Relaxed structures from a DFT study of these cases:
- an O vacancy with added N near the interface of orthorhombic Hf0.5Zr0.5O2(100) on amorphous SiO2
- an O vacancy near the interface of orthorhombic Hf0.5Zr0.5O2(100) on amorphous SiO2

They can include metastable forms and reference structures, such as a clean host or a free molecule. Learned potentials proposed many of the starting structures, and made any amorphous part.

A periodic cell (Hf25NO173Si37Zr25, charge +3), relaxed in r2SCAN:
261
Lattice="11.3069 0 0 0.0483 11.343 0 0 0 25.8547" pbc="T T T"
O 9.66 7.999 0.006
O 11.174 10.291 0.021
O 6.706 1.073 0.165
O 2.848 6.019 0.194
O 4.917 7.66 0.232
O 9.281 1.875 0.286
O 0.298 6.765 0.345
O 7.236 8.835 0.277
O 4.842 4.103 0.436
O 2.43 10.926 0.383
Zr 2.429 1.844 0.931
Zr 9.097 4.113 0.926
Hf 1.064 4.951 0.892
Hf 3.53 9.293 1.044
Zr 11.282 8.618 1.162
Zr 4.631 5.847 1.283
Zr 6.819 10.7 1.264
Hf 10.462 0.611 1.419
Hf 5.908 2.771 1.363
Hf 8.222 7.4 1.403
O 4.247 1.583 1.798
O 10.903 3.688 1.827
O 8.79 10.723 1.751
O 6.578 6.193 1.875
O 1.838 8.448 1.909
O 7.688 3.325 2.438
O 2.031 3.424 2.445
O 5.339 10.097 2.445
O 0.932 1.095 2.468
O 8.891 5.608 2.597
O 9.917 7.928 2.56
O 6.494 1.029 2.746
O 3.254 5.6 2.715
O 4.155 7.937 2.672
O 11.041 10.234 2.685
O 0.715 6.114 2.973
O 7.485 8.642 3.01
O 9.785 1.612 3.118
O 5.294 3.991 3.052
O 3.013 10.724 3.059
Zr 4.605 0.511 3.612
Zr 0.266 2.854 3.594
Zr 7.048 5.111 3.639
Zr 2.411 7.327 3.605
Zr 9.261 9.697 3.699
Hf 7.951 1.817 4.002
Hf 3.424 4.074 4.021
Hf 10.306 6.299 3.999
Hf 5.637 8.59 3.966
Hf 1.254 10.884 3.972
O 3.478 1.975 4.487
O 10.328 4.233 4.537
O 5.811 6.526 4.509
O 1.248 8.792 4.538
O 8.075 11.098 4.538
O 0.509 1.282 5.05
O 7.298 3.554 5.08
O 9.57 8.088 5.066
O 5.053 10.339 5.077
O 2.747 5.817 5.172
O 8.455 5.828 5.237
O 6.154 1.305 5.325
O 1.663 3.56 5.25
O 3.933 8.085 5.297
O 10.698 10.382 5.27
O 6.947 8.809 5.72
O 9.163 2.011 5.776
O 4.666 4.248 5.758
O 0.165 6.511 5.758
O 2.451 11.063 5.762
Zr 0.073 8.625 6.249
Zr 2.313 1.797 6.267
Zr 9.114 4.081 6.275
Zr 4.568 6.342 6.276
Zr 6.839 10.898 6.263
Hf 10.371 0.626 6.579
Hf 5.868 2.88 6.644
Hf 8.118 7.417 6.569
Hf 3.648 9.672 6.63
Hf 1.369 5.133 6.66
O 4.14 1.729 7.229
O 10.946 3.982 7.228
O 6.425 6.224 7.153
O 1.915 8.563 7.206
O 8.67 10.839 7.169
O 0.819 1.131 7.628
O 7.623 3.435 7.736
O 9.869 7.963 7.657
O 5.415 10.229 7.746
O 3.148 5.649 7.772
O 11.03 10.202 7.83
O 6.527 1.155 7.945
O 2.022 3.378 7.941
O 8.808 5.668 7.869
O 4.272 7.973 7.914
O 9.771 1.752 8.445
O 0.758 6.281 8.39
O 7.497 8.52 8.385
O 3.068 10.825 8.414
O 5.256 3.944 8.476
Zr 9.178 9.753 8.846
Zr 4.752 0.649 8.935
Zr 0.206 2.869 8.918
Zr 6.951 5.223 8.895
Zr 2.486 7.417 8.897
Hf 1.201 10.836 9.106
Hf 10.192 6.49 9.172
Hf 7.927 1.899 9.296
Hf 5.693 8.698 9.305
Hf 3.441 4.05 9.352
O 5.678 6.617 9.766
O 1.232 8.782 9.761
O 8.152 11.212 9.926
O 3.571 1.96 10.032
O 10.586 4.49 10.035
O 0.603 1.202 10.158
O 9.571 8.205 10.262
O 7.318 3.688 10.398
O 2.698 5.779 10.393
O 8.45 5.952 10.393
O 10.658 10.43 10.36
O 5.008 10.465 10.43
O 6.201 1.438 10.602
O 1.626 3.465 10.553
O 3.883 8.208 10.607
O 0.031 6.732 11.042
O 6.933 8.919 11.031
O 9.157 2.169 11.1
O 2.18 10.836 11.079
O 4.645 4.319 11.16
Zr 11.332 8.785 11.424
Zr 2.187 1.549 11.486
Zr 9.019 4.249 11.512
Zr 4.512 6.406 11.504
Hf 0.949 5.131 11.579
Hf 10.085 0.479 11.707
Zr 6.847 10.956 11.695
Hf 8.19 7.51 11.849
Hf 6.007 2.99 12.028
Hf 3.662 9.81 11.985
O 6.455 6.233 12.193
O 10.823 3.832 12.5
N 2.007 8.459 12.628
O 8.567 11.077 12.593
O 0.322 1.414 12.715
O 2.455 7.079 12.687
O 9.823 8.216 12.849
O 3.476 0.618 12.876
O 8.866 5.74 13
O 11.021 10.289 12.985
O 6.17 1.186 13.088
O 1.964 3.171 13.142
O 7.576 3.703 13.22
O 5.261 10.315 13.235
O 4.564 3.015 13.439
O 4.706 7.479 13.351
Si 0.34 2.842 13.46
O 0.871 5.49 13.636
O 7.346 8.119 13.612
Si 6.204 7.023 13.678
Si 4.855 0.511 13.789
O 2.443 9.221 13.797
Si 10.222 9.283 14.017
Si 3.257 3.525 14.154
Si 7.972 5.022 14.193
O 3.372 5.138 14.233
Si 2.179 6.216 14.151
O 6.611 5.801 14.681
O 0.129 8.547 14.81
O 11.171 2.769 14.94
O 9.147 9.643 15.15
Si 1.647 8.695 15.237
O 4.639 0.834 15.366
O 2.235 7.203 15.404
O 2.869 2.733 15.494
O 8.896 4.918 15.499
O 0.387 0.354 15.979
Si 11.094 1.827 16.257
Si 4.084 2.044 16.354
O 9.521 7.361 16.44
O 5.11 3.297 16.506
O 1.812 9.616 16.52
O 9.53 1.651 16.599
Si 9.218 8.95 16.65
Si 9.479 5.775 16.776
O 10.889 5.062 17.149
Si 0.581 10.54 17.124
O 7.522 3.16 17.311
O 10.522 9.675 17.33
O 0.579 2.641 17.395
O 7.826 9.174 17.466
O 3.617 1.569 17.824
Si 6.07 3.671 17.768
Si 8.7 2.231 17.868
O 8.649 5.596 18.124
Si 11.122 3.829 18.204
O 6.121 5.236 18.198
O 0.99 11.263 18.496
O 8.042 1.001 18.661
O 9.744 3.132 18.732
Si 7.102 8.948 18.94
O 5.562 2.788 19.018
Si 7.378 5.861 19.059
O 5.479 9.04 19.171
Si 4.23 1.921 19.317
O 0.723 4.3 19.416
O 7.4 7.431 19.366
O 1.268 6.902 19.706
O 7.778 10.036 19.925
O 10.098 11.292 19.911
Si 8.469 0.125 19.951
O 4.644 0.556 20.049
Si 0.338 10.941 19.958
O 0.519 9.362 20.11
O 3.297 2.724 20.383
Si 1.19 5.448 20.421
O 3.073 8.749 20.383
O 7.512 5.09 20.462
Si 1.547 8.238 20.59
Si 4.681 8.8 20.591
O 2.667 5.16 20.979
O 0.973 0.445 21.13
O 5.119 4.373 21.208
O 8.106 0.961 21.26
Si 3.602 3.946 21.441
O 5.166 7.454 21.357
Si 4.685 0.192 21.638
O 5.069 9.968 21.647
Si 6.612 4.642 21.726
O 0.188 5.524 21.694
O 1.112 7.934 22.128
O 3.276 0.452 22.336
O 7.258 3.291 22.307
O 5.773 1.091 22.423
Si 7.271 1.689 22.401
Si 1.704 0.666 22.54
Si 0.451 6.628 22.85
O 6.491 5.796 22.862
Si 5.445 7.035 22.898
O 3.411 3.681 23.037
O 1.408 2.143 23.139
O 4.07 6.691 23.674
O 10.39 6.797 23.69
O 1.252 10.936 23.665
O 8.059 1.375 23.789
O 6.143 8.245 23.751
O 1.585 6.194 23.908
Si 2.525 2.854 24.109
Si 2.805 6.943 24.678
O 3.315 1.736 24.964
O 2.615 8.472 25.191
Si 1.135 11.116 25.246
Si 7.904 1.899 25.275
Si 10.163 6.45 25.266
Si 5.862 8.684 25.256
O 1.873 3.586 25.468
O 10.658 4.787 25.499
O 7.416 3.404 25.649
O 5.189 10.109 25.659
O 0.589 1.239 25.788
O 8.622 5.903 25.83

A periodic cell (Hf25NO173Si37Zr25, charge +3), relaxed in r2SCAN:
261
Lattice="11.3069 0 0 0.0483 11.343 0 0 0 25.8547" pbc="T T T"
O 11.163 10.296 0.02
O 6.725 1.073 0.145
O 2.853 6.015 0.138
O 4.927 7.671 0.207
O 7.251 8.837 0.247
O 9.298 1.877 0.269
O 0.32 6.765 0.293
O 4.863 4.1 0.406
O 2.433 10.919 0.354
Zr 2.442 1.841 0.915
Zr 9.115 4.107 0.911
Hf 1.082 4.961 0.885
Hf 3.54 9.284 0.997
Zr 11.293 8.608 1.132
Zr 4.64 5.849 1.234
Zr 6.829 10.697 1.237
Hf 5.926 2.77 1.34
Hf 10.472 0.617 1.41
Hf 8.232 7.397 1.369
O 8.8 10.733 1.735
O 4.265 1.588 1.774
O 10.92 3.686 1.818
O 6.586 6.197 1.846
O 1.856 8.438 1.863
O 7.704 3.326 2.423
O 2.048 3.415 2.442
O 5.344 10.097 2.405
O 0.944 1.096 2.452
O 9.925 7.929 2.525
O 8.901 5.608 2.578
O 6.51 1.031 2.735
O 3.257 5.591 2.652
O 4.168 7.94 2.653
O 11.059 10.233 2.658
O 0.723 6.117 2.925
O 5.315 3.995 3.026
O 7.499 8.656 2.972
O 3.024 10.737 3.035
O 9.799 1.62 3.114
Zr 4.616 0.512 3.586
Zr 0.286 2.855 3.581
Zr 7.061 5.119 3.616
Zr 2.427 7.323 3.569
Zr 9.274 9.71 3.661
Hf 5.66 8.599 3.937
Hf 1.269 10.893 3.947
Hf 7.962 1.834 3.991
Hf 3.451 4.077 3.987
Hf 10.319 6.302 3.966
O 3.517 1.981 4.479
O 10.362 4.248 4.533
O 5.836 6.535 4.482
O 1.266 8.798 4.484
O 8.114 11.12 4.52
O 0.531 1.288 5.025
O 9.597 8.096 5.028
O 5.084 10.347 5.032
O 7.324 3.579 5.075
O 2.77 5.813 5.106
O 1.703 3.546 5.241
O 8.48 5.846 5.221
O 10.71 10.397 5.224
O 6.191 1.324 5.332
O 3.973 8.088 5.293
O 4.71 4.264 5.728
O 0.193 6.517 5.71
O 6.994 8.831 5.681
O 9.165 2.041 5.787
O 2.483 11.082 5.75
Zr 4.599 6.339 6.248
Zr 0.086 8.636 6.195
Zr 6.886 10.913 6.24
Zr 2.357 1.795 6.264
Zr 9.138 4.107 6.274
Hf 10.392 0.65 6.533
Hf 8.171 7.444 6.543
Hf 5.907 2.901 6.648
Hf 1.368 5.117 6.604
Hf 3.694 9.683 6.602
O 1.928 8.622 7.121
O 4.173 1.785 7.245
O 10.978 3.924 7.207
O 6.446 6.315 7.156
O 8.692 10.884 7.184
O 0.83 1.133 7.586
O 9.913 7.985 7.645
O 3.142 5.665 7.667
O 11.03 10.24 7.729
O 5.451 10.268 7.661
O 7.661 3.482 7.754
O 8.818 5.723 7.859
O 6.582 1.191 7.981
O 2.031 3.383 7.978
O 4.25 8.045 7.955
O 0.743 6.237 8.313
O 7.572 8.614 8.34
O 5.288 4.056 8.431
O 3.124 10.843 8.441
O 9.853 1.724 8.516
Zr 2.428 7.405 8.806
Zr 9.272 9.794 8.844
Zr 0.221 2.873 8.946
Zr 6.961 5.303 8.901
Zr 4.815 0.662 8.964
Hf 1.225 10.785 8.959
Hf 10.237 6.487 9.183
Hf 5.805 8.773 9.224
Hf 7.976 1.969 9.331
Hf 3.469 4.096 9.297
O 1.067 8.754 9.518
O 5.626 6.752 9.743
O 10.411 4.42 9.88
O 8.345 11.293 10.028
O 1.119 1.113 10.102
O 3.722 2.052 10.116
O 2.751 5.806 10.239
O 9.676 8.248 10.271
O 5.181 10.457 10.287
O 10.8 10.509 10.32
O 7.336 3.753 10.402
O 8.441 6.046 10.405
O 6.275 1.472 10.6
O 1.663 3.557 10.684
O 3.431 8.208 10.679
O 0.138 6.675 11.036
O 7.046 8.973 10.966
O 4.705 4.407 11.08
O 9.187 2.239 11.171
Zr 0.175 8.798 11.391
Zr 2.313 1.77 11.544
Zr 9.071 4.323 11.504
Zr 4.473 6.407 11.482
O 2.167 10.014 11.51
Hf 9.959 0.426 11.689
N 2.449 8.592 11.668
Zr 6.819 10.975 11.666
Hf 1.21 5.284 11.86
Hf 8.285 7.604 11.863
Hf 5.975 3.086 12.007
O 6.375 6.454 12.19
O 0.32 1.497 12.473
O 10.879 4.002 12.533
O 8.501 11.08 12.657
O 2.935 6.017 12.838
O 9.975 8.211 12.846
O 3.56 0.617 12.96
O 8.797 5.834 13.002
Hf 3.637 9.718 13.035
O 11.018 10.353 12.955
O 6.201 1.359 13.073
O 7.44 3.856 13.206
O 1.885 3.225 13.285
O 4.676 7.859 13.321
Si 0.256 2.823 13.385
O 4.425 3.188 13.428
O 5.498 10.445 13.395
Si 6.174 7.284 13.637
O 7.383 8.297 13.572
O 0.78 5.828 13.806
Si 5 0.642 13.861
Si 10.353 9.291 14.027
Si 7.838 5.164 14.169
Si 3.165 3.423 14.387
Si 2.244 6.089 14.39
O 6.511 6.035 14.64
O 2.714 9.789 14.675
O 11.006 2.529 14.805
O 0.334 8.655 14.765
O 2.982 4.842 15.101
O 9.217 9.602 15.117
O 2.451 7.33 15.383
O 4.893 0.808 15.458
O 2.865 2.288 15.488
O 8.711 4.948 15.492
Si 1.752 8.788 15.513
O 0.309 0.186 16.021
Si 11.038 1.691 16.196
Si 4.115 1.88 16.446
O 9.464 7.344 16.403
O 9.479 1.557 16.566
O 5.004 3.239 16.582
Si 9.085 8.918 16.612
Si 9.41 5.76 16.738
O 10.826 5.023 17.019
O 1.512 9.373 16.991
O 0.548 2.625 17.227
O 7.473 3.042 17.319
O 7.627 9.082 17.337
Si 0.339 10.471 17.285
O 10.23 9.692 17.467
Si 8.699 2.154 17.849
Si 6.041 3.598 17.79
O 3.675 1.396 17.917
Si 11.107 3.799 18.073
O 8.651 5.562 18.129
O 6.116 5.166 18.179
O 0.533 0.081 18.559
O 8.154 0.901 18.678
O 9.755 3.091 18.653
Si 6.992 8.883 18.856
Si 7.359 5.807 19.043
O 5.571 2.737 19.069
O 5.385 9.001 19.151
O 0.705 4.303 19.283
O 7.318 7.379 19.304
Si 4.265 1.846 19.394
O 1.238 6.892 19.656
O 7.702 9.946 19.832
Si 8.377 0.024 20.009
O 0.568 9.392 20.024
Si 0.203 10.948 20.067
O 4.727 0.53 20.173
Si 1.149 5.421 20.336
O 9.961 11.128 20.346
O 3.296 2.664 20.413
O 3.054 8.694 20.429
O 7.496 5.048 20.455
Si 1.514 8.222 20.548
Si 4.657 8.759 20.604
O 2.614 5.112 20.913
O 0.948 0.471 21.145
O 7.8 0.88 21.22
O 5.073 4.408 21.172
O 5.186 7.412 21.337
Si 3.57 3.936 21.419
O 0.158 5.491 21.623
Si 4.673 0.126 21.747
Si 6.57 4.614 21.707
O 5.055 9.9 21.692
O 1.008 7.931 22.066
O 7.143 3.238 22.301
O 3.228 0.366 22.365
Si 7.159 1.643 22.447
Si 1.673 0.657 22.555
O 5.683 1.018 22.643
Si 0.416 6.597 22.785
O 6.488 5.757 22.858
Si 5.459 7.009 22.88
O 3.398 3.697 23.024
O 1.411 2.14 23.15
O 4.075 6.687 23.648
O 10.367 6.741 23.65
O 6.171 8.213 23.73
O 1.19 10.927 23.662
O 8.084 1.378 23.764
O 1.581 6.2 23.831
Si 2.534 2.858 24.103
Si 2.793 6.939 24.624
O 3.331 1.74 24.952
O 2.62 8.468 25.146
Si 10.174 6.434 25.235
Si 5.879 8.684 25.222
Si 1.123 11.114 25.241
Si 7.925 1.898 25.254
O 1.886 3.583 25.468
O 10.675 4.778 25.493
O 7.435 3.401 25.631
O 5.206 10.11 25.616
O 0.596 1.241 25.783
O 8.634 5.892 25.811
O 9.674 7.987 25.825

A periodic cell (Hf25NO173Si37Zr25, charge +4, net moment 1 μB), relaxed in r2SCAN:
261
Lattice="11.3069 0 0 0.0483 11.343 0 0 0 25.8547" pbc="T T T"
O 11.168 10.279 0.024
O 2.8 6.008 0.084
O 6.712 1.086 0.175
O 4.698 7.796 0.246
O 9.281 1.887 0.295
O 0.293 6.749 0.308
O 7.141 8.813 0.296
O 2.429 10.865 0.352
O 4.833 4.162 0.455
Zr 2.431 1.847 0.948
Zr 9.079 4.12 0.934
Hf 1.029 4.932 0.908
Zr 4.595 5.937 1.241
Zr 11.304 8.597 1.153
Hf 3.632 9.526 1.35
Zr 6.848 10.729 1.273
Hf 10.471 0.61 1.416
Hf 5.893 2.804 1.361
Hf 8.211 7.413 1.392
O 8.804 10.719 1.732
O 4.255 1.576 1.814
O 10.889 3.694 1.844
O 1.932 8.433 1.772
O 6.532 6.234 1.857
O 7.683 3.336 2.439
O 0.948 1.089 2.475
O 2.019 3.429 2.457
O 9.921 7.935 2.546
O 5.366 10.126 2.494
O 3.237 5.609 2.65
O 8.861 5.631 2.595
O 6.511 1.044 2.75
O 11.061 10.229 2.677
O 4.173 7.961 2.762
O 0.707 6.152 2.939
O 7.5 8.654 3.02
O 3.038 10.72 3.043
O 9.795 1.607 3.117
O 5.297 3.972 3.076
Zr 0.265 2.859 3.612
Zr 7.036 5.12 3.641
Zr 2.403 7.32 3.612
Zr 4.671 0.57 3.676
Zr 9.276 9.702 3.702
Hf 7.972 1.834 4.009
Hf 3.428 4.09 4.005
Hf 10.294 6.313 3.997
Hf 5.68 8.587 4.029
Hf 1.246 10.905 3.99
O 3.48 1.991 4.481
O 10.335 4.25 4.531
O 5.832 6.534 4.527
O 1.263 8.802 4.495
O 8.085 11.107 4.537
O 0.513 1.292 5.053
O 7.306 3.57 5.081
O 2.761 5.827 5.133
O 9.58 8.1 5.061
O 5.065 10.355 5.091
O 8.469 5.838 5.239
O 6.151 1.319 5.313
O 1.673 3.569 5.251
O 3.959 8.089 5.342
O 10.729 10.39 5.264
O 0.19 6.528 5.729
O 6.967 8.825 5.742
O 2.469 11.074 5.743
O 9.172 2.022 5.774
O 4.662 4.255 5.756
Zr 2.321 1.81 6.283
Zr 9.118 4.093 6.285
Zr 4.575 6.344 6.303
Zr 0.086 8.63 6.253
Zr 6.853 10.915 6.283
Hf 10.377 0.634 6.592
Hf 8.133 7.418 6.587
Hf 3.659 9.682 6.648
Hf 5.869 2.9 6.654
Hf 1.37 5.141 6.658
O 4.152 1.735 7.226
O 10.955 3.994 7.221
O 6.435 6.235 7.158
O 1.919 8.578 7.197
O 8.684 10.844 7.17
O 0.829 1.136 7.621
O 7.63 3.445 7.735
O 9.889 7.966 7.651
O 3.143 5.658 7.754
O 5.432 10.233 7.754
O 11.036 10.209 7.829
O 6.538 1.163 7.938
O 2.027 3.385 7.943
O 8.815 5.678 7.873
O 4.272 7.982 7.935
O 9.781 1.762 8.437
O 0.761 6.288 8.377
O 7.513 8.52 8.393
O 3.078 10.838 8.411
O 5.258 3.958 8.469
Zr 4.766 0.652 8.947
Zr 0.215 2.876 8.927
Zr 6.959 5.231 8.909
Zr 2.49 7.419 8.908
Zr 9.19 9.754 8.858
Hf 1.212 10.835 9.111
Hf 10.204 6.49 9.183
Hf 7.939 1.904 9.302
Hf 5.703 8.7 9.318
Hf 3.446 4.048 9.364
O 5.684 6.619 9.767
O 1.237 8.783 9.757
O 8.175 11.219 9.931
O 3.582 1.966 10.033
O 10.591 4.492 10.034
O 0.621 1.206 10.144
O 9.584 8.205 10.264
O 7.323 3.689 10.394
O 2.703 5.783 10.382
O 8.458 5.954 10.399
O 10.672 10.43 10.363
O 5.015 10.466 10.433
O 6.21 1.435 10.596
O 1.636 3.468 10.561
O 3.888 8.209 10.611
O 0.045 6.73 11.044
O 6.946 8.924 11.031
O 9.165 2.172 11.097
O 2.188 10.83 11.079
O 4.651 4.324 11.156
Zr 0.037 8.786 11.434
Zr 2.193 1.542 11.493
Zr 9.02 4.251 11.521
Zr 4.513 6.411 11.511
Hf 0.956 5.13 11.595
Hf 10.079 0.472 11.707
Zr 6.849 10.955 11.706
Hf 8.2 7.514 11.86
Hf 6.004 2.987 12.026
Hf 3.67 9.805 12.001
O 6.454 6.252 12.193
O 10.824 3.832 12.503
N 2.014 8.452 12.633
O 8.569 11.077 12.602
O 0.327 1.409 12.691
O 2.457 7.067 12.688
O 3.478 0.603 12.879
O 9.837 8.214 12.854
O 8.86 5.741 13.006
O 11.028 10.288 12.988
O 6.172 1.188 13.087
O 1.956 3.161 13.151
O 7.561 3.711 13.211
O 5.273 10.317 13.241
O 4.707 7.511 13.339
O 4.55 2.995 13.421
Si 0.333 2.828 13.458
O 0.875 5.48 13.649
O 7.353 8.133 13.614
Si 6.201 7.047 13.678
Si 4.859 0.513 13.796
O 2.451 9.208 13.802
Si 10.238 9.279 14.027
Si 3.257 3.519 14.152
Si 7.952 5.028 14.194
O 3.387 5.133 14.208
Si 2.186 6.206 14.156
O 6.595 5.816 14.675
O 0.143 8.534 14.812
O 11.135 2.709 14.923
Si 1.66 8.678 15.248
O 9.166 9.647 15.157
O 4.639 0.838 15.37
O 2.252 7.188 15.409
O 2.876 2.743 15.501
O 8.866 4.903 15.501
O 0.377 0.306 16.004
Si 11.076 1.78 16.252
Si 4.09 2.051 16.361
O 9.503 7.347 16.414
O 5.126 3.296 16.502
O 1.825 9.588 16.535
O 9.518 1.616 16.614
Si 9.22 8.937 16.651
Si 9.473 5.764 16.764
O 10.888 5.043 17.099
Si 0.587 10.495 17.15
O 7.533 3.163 17.326
O 0.583 2.608 17.362
O 10.532 9.625 17.352
O 7.828 9.178 17.461
O 3.622 1.587 17.834
Si 6.08 3.682 17.766
Si 8.707 2.229 17.881
O 8.675 5.602 18.135
Si 11.142 3.815 18.153
O 6.136 5.253 18.173
O 1.008 11.181 18.535
O 8.039 1.018 18.692
O 9.771 3.132 18.72
Si 7.103 8.957 18.933
O 5.558 2.825 19.03
Si 7.388 5.871 19.046
O 5.478 9.058 19.161
Si 4.235 1.944 19.324
O 0.796 4.304 19.317
O 7.397 7.439 19.359
O 1.308 6.921 19.689
O 7.774 10.037 19.927
O 10.098 11.276 19.913
Si 8.47 0.123 19.965
Si 0.334 10.918 19.998
O 4.652 0.579 20.055
O 0.508 9.352 20.27
O 3.304 2.739 20.399
O 7.501 5.095 20.449
Si 1.173 5.446 20.357
O 3.079 8.768 20.418
Si 1.572 8.217 20.635
Si 4.693 8.827 20.584
O 2.594 5.142 21.044
O 0.96 0.476 21.139
O 5.091 4.439 21.234
O 8.112 0.95 21.284
O 5.186 7.479 21.344
Si 3.587 3.957 21.463
O 0.051 5.522 21.535
Si 4.689 0.21 21.64
O 5.085 9.987 21.647
Si 6.606 4.662 21.718
O 1.192 7.797 22.176
O 3.276 0.452 22.341
O 7.238 3.303 22.295
O 5.77 1.105 22.439
Si 7.268 1.702 22.401
Si 1.704 0.667 22.542
Si 0.391 6.495 22.777
O 6.524 5.83 22.856
Si 5.443 7.035 22.872
O 3.433 3.657 23.063
O 1.41 2.134 23.172
O 4.042 6.586 23.571
O 10.382 6.747 23.672
O 1.258 10.921 23.663
O 8.06 1.403 23.793
O 1.516 5.84 23.754
O 6.008 8.26 23.797
Si 2.534 2.84 24.129
Si 2.707 6.669 24.458
O 2.273 8.236 24.861
O 3.327 1.729 24.994
Si 1.127 11.101 25.243
Si 7.906 1.916 25.279
Si 10.148 6.441 25.255
Si 5.743 8.738 25.294
O 1.879 3.565 25.503
O 10.636 4.771 25.51
O 7.404 3.417 25.657
O 5.152 10.191 25.737
O 0.6 1.225 25.798
O 8.609 5.908 25.828
O 9.658 8.001 25.85
